Relaxed structures: P63/mmc Hf(10-11) on Pnma PtGe(001)

7 cells of Hf(10-11) on 6 of PtGe(001), with [10-1-2] along [100]; the film is strained by +0.5% and +0.0% in the plane and −0.1% along its normal. The learned potential PET-MAD placed the film on the substrate, for up to three pairs of terminations. DFT then relaxed up to 6 Å on each side of the interface, with the rest of the substrate held and the rest of the film rigid, and the same atoms of each slab alone.

The interface (Ge48Hf70Pt48), relaxed in r2SCAN+rVV10:
166
Lattice="0 11.5136 0 -11.1385 -5.7568 0 0 0 35.84" pbc="T T F"
Ge -10.21 -1.723 6.703
Ge -6.497 -1.723 6.703
Ge -10.21 4.033 6.703
Ge -6.497 4.033 6.703
Ge -2.784 4.033 6.703
Ge -2.784 9.79 6.703
Pt -8.357 -0.059 7.443
Pt -4.644 -0.059 7.443
Pt -0.931 -0.059 7.443
Pt -8.357 5.697 7.443
Pt -4.644 5.697 7.443
Pt -0.931 5.697 7.443
Pt -8.36 -2.877 7.956
Pt -8.36 2.88 7.956
Pt -4.647 2.88 7.956
Pt -0.934 2.88 7.956
Pt -4.647 8.637 7.956
Pt -0.934 8.637 7.956
Ge -10.211 -4.601 8.551
Ge -10.211 1.155 8.551
Ge -6.498 1.155 8.551
Ge -2.785 1.155 8.551
Ge -6.498 6.912 8.551
Ge -2.785 6.912 8.551
Ge -8.354 -1.103 9.714
Ge -4.641 -1.103 9.714
Ge -8.354 4.653 9.714
Ge -4.641 4.653 9.714
Ge -0.929 4.653 9.714
Ge -0.929 10.41 9.714
Pt -10.213 -2.855 10.355
Pt -6.501 -2.855 10.355
Pt -10.213 2.902 10.355
Pt -6.501 2.902 10.355
Pt -2.788 2.902 10.355
Pt -2.788 8.659 10.355
Pt -10.211 0.027 11.011
Pt -6.498 0.027 11.011
Pt -2.785 0.027 11.011
Pt -10.211 5.784 11.011
Pt -6.498 5.784 11.011
Pt -2.785 5.784 11.011
Ge -8.354 -3.948 11.659
Ge -8.354 1.809 11.659
Ge -4.641 1.809 11.659
Ge -0.928 1.809 11.659
Ge -4.641 7.566 11.659
Ge -0.928 7.566 11.659
Ge -10.266 -1.776 12.743
Ge -6.54 -1.756 12.746
Ge -10.165 3.983 12.741
Ge -6.487 3.978 12.741
Ge -2.811 3.978 12.741
Ge -2.753 9.754 12.743
Pt -4.637 0.024 13.345
Pt -8.408 5.788 13.32
Pt -0.872 5.785 13.326
Pt -8.373 0.082 13.408
Pt -0.907 0.078 13.406
Pt -4.646 5.753 13.45
Pt -4.646 8.646 13.906
Pt -8.426 -2.85 14.009
Pt -0.867 8.673 14.013
Pt -4.654 2.842 14.139
Pt -8.299 2.931 14.124
Pt -1.006 2.921 14.123
Ge -10.172 -4.623 14.825
Ge -10.258 1.128 14.824
Ge -6.481 1.107 14.78
Ge -2.812 1.111 14.778
Ge -6.552 6.66 14.77
Ge -2.741 6.665 14.762
Ge -8.659 -1.059 15.746
Ge -4.654 -1.089 15.705
Ge -0.64 10.463 15.751
Ge -7.884 4.678 15.873
Ge -1.411 4.682 15.863
Ge -4.651 4.493 15.997
Pt -6.49 -2.889 16.124
Pt -2.812 8.625 16.124
Pt -10.027 3.064 16.548
Pt -10.418 -2.681 16.563
Pt -6.417 2.719 16.82
Pt -2.88 2.723 16.817
Pt -6.708 -0.23 17.005
Pt -2.6 -0.225 17
Pt -9.558 5.768 17.347
Pt -10.9 0.012 17.37
Ge -4.647 7.676 17.439
Ge -8.33 -3.62 17.541
Ge -8.566 1.269 17.53
Ge -0.744 1.272 17.532
Ge -0.975 7.902 17.544
Pt -3.204 5.339 18.04
Pt -6.096 5.338 18.055
Ge -4.651 -0.082 18.46
Hf -8.149 3.819 18.865
Hf -1.155 3.817 18.866
Hf -9.152 -1.407 19.048
Hf -4.647 3.348 18.981
Hf -6.265 -2.217 19.128
Hf -3.027 9.307 19.135
Hf -0.135 10.103 19.057
Hf -6.752 1.085 19.551
Hf -2.551 1.084 19.557
Hf -10.713 -4.367 19.858
Hf -9.715 1.39 19.865
Hf -7.75 6.738 19.887
Hf -1.55 6.74 19.888
Hf -4.647 6.726 19.962
Hf -4.649 -0.718 21.482
Hf -10.958 -0.775 21.641
Hf -7.807 -0.72 21.634
Hf -1.491 -0.724 21.633
Hf -6.246 4.86 21.583
Hf -3.052 4.862 21.585
Hf -9.48 4.979 21.638
Hf -9.299 -3.332 22.099
Hf -7.845 2.343 22.07
Hf -4.644 2.293 22.058
Hf -1.446 2.344 22.069
Hf -11.137 2.421 22.103
Hf -6.203 8.12 22.113
Hf -3.093 8.126 22.115
Hf -11.009 -5.201 24.047
Hf -9.418 0.556 24.047
Hf -6.236 0.556 24.047
Hf -3.054 0.556 24.047
Hf -7.827 6.313 24.047
Hf -4.645 6.313 24.047
Hf -1.462 6.313 24.047
Hf -11.009 -2.1 24.45
Hf -7.827 -2.1 24.45
Hf -4.645 -2.1 24.45
Hf -9.418 3.657 24.45
Hf -6.236 3.657 24.45
Hf -3.054 3.657 24.45
Hf -1.462 9.414 24.45
Hf -9.421 -3.894 26.459
Hf -11.012 1.863 26.459
Hf -7.83 1.863 26.459
Hf -4.647 1.863 26.459
Hf -1.465 1.863 26.459
Hf -6.239 7.62 26.459
Hf -3.056 7.62 26.459
Hf -9.416 -0.781 26.934
Hf -6.234 -0.781 26.934
Hf -3.051 -0.781 26.934
Hf -11.007 4.976 26.934
Hf -7.825 4.976 26.934
Hf -4.642 4.976 26.934
Hf -1.46 4.976 26.934
Hf -11.014 -2.67 28.811
Hf -7.832 -2.67 28.811
Hf -9.423 3.087 28.811
Hf -6.24 3.087 28.811
Hf -3.058 3.087 28.811
Hf -4.649 8.844 28.811
Hf -1.467 8.844 28.811
Hf -11.009 0.496 29.179
Hf -7.827 0.496 29.179
Hf -4.644 0.496 29.179
Hf -1.462 0.496 29.179
Hf -9.418 6.253 29.179
Hf -6.236 6.253 29.179
Hf -3.053 6.253 29.179

The strained slab of P63/mmc Hf(10-11) alone (Hf70), relaxed in r2SCAN+rVV10:
70
Lattice="0 11.5136 0 -11.1385 -5.7568 0 0 0 23.04" pbc="T T F"
Hf -9.415 -2.2 6.581
Hf -6.232 -2.2 6.581
Hf -11.006 3.557 6.581
Hf -7.823 3.557 6.581
Hf -4.641 3.557 6.581
Hf -1.458 3.557 6.581
Hf -3.05 9.314 6.581
Hf -11.009 -4.794 6.979
Hf -9.418 0.963 6.979
Hf -6.235 0.962 6.979
Hf -3.053 0.962 6.979
Hf -7.827 6.719 6.979
Hf -4.644 6.719 6.979
Hf -1.462 6.719 6.979
Hf -11.007 -0.914 8.885
Hf -7.825 -0.914 8.885
Hf -4.642 -0.914 8.886
Hf -9.416 4.842 8.886
Hf -6.233 4.842 8.886
Hf -3.051 4.843 8.885
Hf -1.46 10.599 8.886
Hf -9.416 -3.55 9.296
Hf -11.008 2.207 9.296
Hf -7.825 2.206 9.296
Hf -4.643 2.207 9.296
Hf -1.46 2.207 9.296
Hf -6.234 7.963 9.296
Hf -3.052 7.963 9.296
Hf -11.007 -5.296 11.318
Hf -9.416 0.461 11.318
Hf -6.233 0.461 11.318
Hf -3.051 0.461 11.318
Hf -7.824 6.218 11.318
Hf -4.642 6.218 11.318
Hf -1.46 6.218 11.318
Hf -11.007 -2.195 11.72
Hf -7.824 -2.195 11.72
Hf -4.642 -2.195 11.72
Hf -9.416 3.562 11.72
Hf -6.233 3.562 11.72
Hf -3.051 3.562 11.72
Hf -1.46 9.319 11.72
Hf -9.418 -3.989 13.73
Hf -11.01 1.768 13.73
Hf -7.827 1.768 13.73
Hf -4.645 1.768 13.73
Hf -1.462 1.768 13.73
Hf -6.236 7.525 13.73
Hf -3.054 7.525 13.73
Hf -9.413 -0.876 14.204
Hf -6.231 -0.876 14.204
Hf -3.048 -0.876 14.204
Hf -11.005 4.881 14.204
Hf -7.822 4.88 14.204
Hf -4.64 4.88 14.204
Hf -1.457 4.88 14.204
Hf -11.011 -2.765 16.082
Hf -7.829 -2.765 16.082
Hf -9.42 2.992 16.082
Hf -6.238 2.992 16.082
Hf -3.055 2.992 16.082
Hf -4.646 8.749 16.082
Hf -1.464 8.749 16.082
Hf -11.007 0.401 16.45
Hf -7.824 0.401 16.45
Hf -4.642 0.401 16.45
Hf -1.459 0.401 16.45
Hf -9.415 6.157 16.45
Hf -6.233 6.157 16.45
Hf -3.05 6.158 16.45
